Relaxed surfaces of MoScO4 (P-1)

Miller indices refer to the conventional cell with roughly a = 4.8 Å, b = 5.7 Å, c = 5.0 Å, alpha = 90.0°, beta = 91.0°, gamma = 90.0°. A slab's termination, or an adsorbate's site, needn't be the most stable one. Unless it was free, the lattice is the bulk crystal's, which may come from another functional.

A (11-1) slab (8 Mo, 32 O and 8 Sc atoms), relaxed in r2SCAN:
48
Lattice="6.7391 0 0 -3.1757 6.5684 0 0 0 27.0091" pbc="T T F"
O -0.852 4.859 7.741
O 1.961 4.6 7.771
O 4.502 2.676 8.127
Sc 2.6 2.591 8.563
O 2.747 0.558 8.66
O 0.456 2.238 8.689
Mo 0.803 5.546 8.699
Mo -0.869 3.514 9.019
Sc 0.752 0.039 9.275
O 5.449 0.019 9.601
O -2.214 4.734 9.98
O 0.429 4.618 10.276
O 2.606 2.77 10.564
O 5.274 2.619 10.927
O 0.894 0.762 11.14
Sc 5.649 0.698 11.546
Mo 3.961 3.776 11.753
O 3.528 0.371 11.945
O 2.694 5.077 11.971
Mo 2.327 1.72 12.165
Sc 0.611 4.722 12.335
O -1.365 4.695 12.739
O 0.948 2.794 12.963
O 3.632 2.732 13.361
O 5.762 0.812 13.648
O 1.708 0.75 14.046
O 0.845 5.417 14.27
Sc -1.132 5.39 14.675
Mo 0.328 1.824 14.844
O 3.525 5.035 15.038
O -0.873 3.173 15.064
Mo 2.258 6.337 15.256
Sc 3.746 2.845 15.463
O 1.762 2.781 15.87
O 4.12 0.925 16.082
O 0.05 0.774 16.445
O -0.949 5.494 16.733
O 1.694 5.378 17.029
O 3.946 3.525 17.408
Sc 1.903 3.505 17.734
Mo 3.525 0.03 17.99
O 2.199 1.306 18.32
O -0.092 2.986 18.349
Mo -1.323 4.566 18.31
Sc 0.056 0.952 18.446
O 4.893 0.868 18.883
O -2.481 5.512 19.238
O 0.331 5.253 19.268

A (-111) slab (8 Mo, 32 O and 8 Sc atoms), relaxed in r2SCAN:
48
Lattice="6.7391 0 0 3.1226 6.7889 0 0 0 26.2645" pbc="T T F"
O 7.574 3.137 7.633
O 3.424 3.128 7.687
O 5.704 5.207 7.891
O 0.9 0.588 8.354
Sc 3.692 5.115 8.443
Mo 2.174 2.094 8.5
O 8.503 5.645 8.454
Mo 6.901 4.456 8.894
Sc 5.638 0.854 9
O 3.575 1.042 9.271
O 5.791 2.889 9.489
O 1.766 3.171 9.91
O 4.078 5.089 10.391
O 6.82 5.38 10.638
O 5.881 0.373 10.918
Mo 5.472 3.925 11.104
Sc 3.775 0.492 11.451
O 4.081 2.604 11.58
O 1.828 0.939 11.667
Sc 2.15 2.97 11.946
O 6.725 3.187 12.222
Mo 3.509 6.428 12.169
O 8.9 4.926 12.552
O 4.885 5.21 12.747
O 4.149 0.44 13.517
O 6.873 0.724 13.713
O 2.308 2.463 14.042
Mo 8.647 6.012 14.095
Sc 6.883 2.681 14.318
O 7.205 4.711 14.597
O 4.952 3.046 14.684
Sc 5.258 5.158 14.814
Mo 3.561 1.725 15.16
O 3.152 5.277 15.346
O 2.213 0.27 15.626
O 4.956 0.561 15.874
O 7.267 2.479 16.354
O 3.242 2.761 16.775
O 5.458 4.609 16.993
Sc 3.395 4.796 17.265
Mo 2.132 1.194 17.371
O 0.531 0.006 17.81
Sc 5.342 0.536 17.821
Mo 6.859 3.556 17.765
O 8.133 5.062 17.91
O 3.33 0.443 18.373
O 1.459 2.513 18.632
O 5.61 2.522 18.577

A (-211) slab (24 Mo, 96 O and 24 Sc atoms), relaxed in r2SCAN:
144
Lattice="7.6921 0 0 -2.0122 17.3578 0 0 0 27.1371" pbc="T T F"
O 0.021 5.142 7.27
O 3.479 5.213 7.289
O -0.976 13.829 7.27
O 2.47 13.903 7.293
O 2.053 2.52 7.461
O 1.042 11.208 7.461
O 4.749 2.519 7.943
O 3.738 11.206 7.94
Mo 3.332 3.578 8.013
Mo 2.322 12.267 8.015
O 6.032 6.908 8.507
O 5.028 15.59 8.507
Mo 6.914 5.046 8.74
Mo 5.911 13.727 8.736
Sc 4.063 6.509 8.852
Sc 3.057 15.194 8.857
O 7.225 3.123 9.031
O 6.216 11.805 9.022
O 1.181 7.779 9.26
O 0.176 16.46 9.269
Sc 5.918 1.562 9.391
O 3.773 8.468 9.384
Sc 4.91 10.237 9.379
O 2.768 17.15 9.399
Sc 1.197 2.118 9.52
O 5.056 4.765 9.46
Sc 0.19 10.801 9.51
O 4.049 13.448 9.456
O 2.493 3.858 9.572
O -1.038 9.245 9.649
O 1.482 12.545 9.574
O -0.034 0.564 9.656
Mo -0.42 7.346 9.939
Mo -1.427 16.023 9.942
O 0.3 5.443 10.267
O -0.712 14.119 10.271
O 1.934 10.153 10.539
O 2.949 1.473 10.554
O 3.205 6.267 10.758
O 2.201 14.948 10.763
Mo 2.555 8.284 10.894
Mo 1.548 16.962 10.906
O 5.721 2.123 11.287
O 5.994 6.996 11.308
O 4.715 10.811 11.269
O 4.987 15.672 11.309
Sc 1.888 4.722 11.401
Sc 0.881 13.411 11.417
O 0.74 2.893 11.511
O -0.273 11.576 11.512
Sc 4.895 5.13 11.581
Sc 3.897 13.795 11.572
O 0.955 7.809 11.719
O -0.048 16.486 11.727
O 3.582 3.681 11.983
O 2.572 12.36 11.972
Mo 4.002 1.756 12.181
Mo 2.996 10.428 12.161
O 3.732 8.517 12.373
O 2.722 17.198 12.385
O 6.553 4.526 12.58
O 5.536 13.199 12.607
Mo 7.2 2.583 12.858
Mo 6.199 11.257 12.855
O -0.028 0.68 13.047
O -1.032 9.361 13.04
Sc 5.445 7.765 13.267
Sc 4.439 16.447 13.262
O 1.615 5.192 13.352
O 0.582 13.87 13.359
O 4.273 5.979 13.492
O 3.259 14.659 13.481
O 2.821 1.446 13.571
O 1.817 10.124 13.562
O 5.495 2.254 13.715
O 4.495 10.908 13.685
Sc 0.641 8.341 13.782
Sc -0.375 17.019 13.795
O -0.57 6.739 13.992
O -1.586 15.42 14.004
Mo -0.084 4.84 14.14
Mo -1.124 13.523 14.191
O 0.548 2.905 14.435
O -0.458 11.584 14.436
O 2.358 7.595 14.668
O 1.342 16.259 14.668
Mo 3.086 5.681 14.897
Mo 2.08 14.347 14.875
O 3.515 3.752 15.149
O 2.51 12.423 15.064
O 5.139 8.286 15.325
O 4.104 16.976 15.316
Sc 2.169 2.307 15.487
O 6.348 4.506 15.488
Sc 1.183 10.988 15.472
O 5.35 13.206 15.531
Sc 4.203 11.369 15.631
O 1.093 0.418 15.741
Sc 5.176 2.693 15.676
O 0.103 9.122 15.729
O 1.374 5.298 15.777
O 0.365 13.968 15.772
Mo 3.53 7.83 16.151
Mo 2.515 16.5 16.152
O 3.88 1.166 16.3
O 2.884 9.838 16.288
O 4.151 5.959 16.501
O 3.137 14.632 16.494
O 6.782 1.981 16.769
O 5.793 10.656 16.776
Mo 7.489 0.08 17.104
Mo 6.532 8.755 17.108
Sc 5.989 5.338 17.292
O -0.476 6.882 17.382
O -1.585 15.535 17.386
O 1.968 2.627 17.543
O 3.59 12.242 17.468
Sc 4.879 13.985 17.538
O 1.03 11.341 17.589
O 1.291 16.297 17.64
O 4.781 3.654 17.722
Sc 1.26 5.815 17.713
O 2.338 7.638 17.67
Sc 0.153 14.537 17.664
O 4.938 8.299 17.781
O 3.879 16.991 17.775
O -0.121 4.328 18.048
O -1.151 12.976 18.021
Sc 2.952 0.897 18.18
Sc 2.025 9.595 18.198
Mo 0.148 2.384 18.31
Mo -0.834 11.057 18.311
O 0.062 9.202 18.549
O 0.997 0.497 18.558
Mo 2.747 12.521 19.027
O 2.487 4.901 19.121
O 1.33 13.579 19.105
Mo 3.85 3.757 19.279
O 4.026 13.584 19.576
O 3.494 2.05 19.761
O 7.049 2.281 19.785
O 2.608 10.888 19.756
O 6.045 10.95 19.771
O 4.918 4.5 20.358

A (001) slab (6 Mo, 24 O and 6 Sc atoms), relaxed in r2SCAN:
36
Lattice="4.8224 0 0 -0.1353 5.5911 0 0 0 29.4638" pbc="T T F"
O 3.976 0.204 7.47
O 4.281 3.184 7.512
Sc 2.85 1.81 8.315
Mo 0.007 4.641 8.396
O 1.433 0.346 8.729
O 1.629 3.364 8.926
O 3.965 4.775 10.023
O 3.598 1.904 10.13
Sc 2.374 3.499 10.795
Mo 4.795 0.706 11.197
O 1.203 1.985 11.642
O 1.118 4.838 11.772
O 3.539 0.722 12.563
O 3.461 3.579 12.679
Mo 4.683 4.835 13.273
Sc 2.194 1.929 13.593
O 1.056 3.544 14.161
O 0.774 0.67 14.351
O 3.491 5.059 15.112
O 3.209 2.186 15.303
Sc 2.072 3.801 15.871
Mo 4.405 0.895 16.191
O 0.804 2.15 16.785
O 0.727 5.007 16.9
O 3.147 0.891 17.692
O 3.062 3.745 17.822
Mo 4.293 5.024 18.267
Sc 1.891 2.23 18.669
O 0.668 3.825 19.334
O 0.3 0.955 19.44
O 2.636 2.366 20.538
O 2.833 5.384 20.734
Mo 4.258 1.089 21.068
Sc 1.416 3.919 21.149
O -0.016 2.546 21.952
O 0.289 5.526 21.994

A (-112) slab (10 Mo, 40 O and 10 Sc atoms), relaxed in r2SCAN:
60
Lattice="7.4726 0 0 1.4571 8.6561 0 0 0 25.0366" pbc="T T F"
O 4.749 5.237 7.301
O 2.676 2.586 7.414
O 8.165 4.469 7.568
O 0.409 1.069 8.032
Sc 4.442 3.195 8.05
Mo 1.001 2.77 8.205
O 4.728 7.841 8.367
Mo 4.073 6.165 8.653
O 6.371 3.113 8.829
Sc 7.803 5.972 8.847
O 2.263 6.705 8.785
O 3.675 4.398 9.36
O 7.341 7.878 9.358
O 4.216 1.594 9.631
Sc 1.76 8.568 9.695
O 1.687 2.739 9.96
Mo 5.559 8.512 10.128
O 5.212 6.354 10.192
O 7.81 5.008 10.529
Mo 7.208 3.141 10.551
O 3.628 8.6 10.719
O 7.106 1.369 11.021
Sc 3.435 3.187 11.021
O 5.494 3.643 11.304
O 1.412 7.116 11.834
O 3.124 4.947 11.912
O 6.408 8.434 11.878
Sc 5.123 5.439 12.138
O 0.847 3.596 12.408
Mo 3.009 0.105 12.476
O 3.503 1.968 12.629
Mo 1.34 5.459 12.561
Sc 6.699 0.125 12.898
O 1.226 0.617 13.125
O 6.871 5.786 13.159
O 4.395 7.104 13.202
O 6.329 1.921 13.733
Sc 0.915 2.378 14.016
O 4.716 4.195 14.016
O 2.179 5.62 14.317
O 4.012 0.556 14.508
Mo 4.614 2.423 14.486
O 8.067 7.866 14.845
Mo 7.72 5.708 14.909
O 2.663 2.825 15.077
Sc 4.047 5.652 15.341
O 7.606 3.97 15.406
O 0.674 1.166 15.677
O 5.938 6.343 15.678
O 5.451 2.451 16.207
Sc 5.477 8.249 16.19
O 3.544 7.515 16.251
Mo 1.734 8.055 16.383
O 1.079 6.379 16.67
Mo 3.349 2.795 16.832
Sc 7.381 2.369 16.987
O 3.941 4.496 17.004
O 3.657 1.095 17.468
O 1.673 2.978 17.623
O 7.073 0.327 17.736
